Relaxed structures: GaAlS3

In GaAlS3, every S atom was replaced by O or Se. Each began in the structure of GaAlS3, and the atoms and the lattice relaxed within its symmetry.

GaAlS3 (Cc), relaxed in SCAN+rVV10 (VASP):
{"group": "Cc", "cell": {"a": 11.156, "b": 6.407, "c": 7.005, "beta": 121.23}, "sites": [["Al", "4a", 0.1587, 0.4314, 0.4881], ["Ga", "4a", 0.4998, 0.4004, 0.4977], ["S", "4a", 0.1301, 0.0877, 0.3825], ["S", "4a", 0.2936, 0.415, 0.8702], ["S", "4a", 0.4566, 0.086, 0.353]]}

GaAlSe3 (Cc), relaxed in SCAN+rVV10 (VASP):
{"group": "Cc", "cell": {"a": 11.685, "b": 6.72, "c": 7.357, "beta": 120.88}, "sites": [["Al", "4a", 0.1581, 0.433, 0.4877], ["Ga", "4a", 0.4994, 0.401, 0.4984], ["Se", "4a", 0.1351, 0.084, 0.3847], ["Se", "4a", 0.2946, 0.4043, 0.872], ["Se", "4a", 0.4514, 0.0842, 0.3486]]}
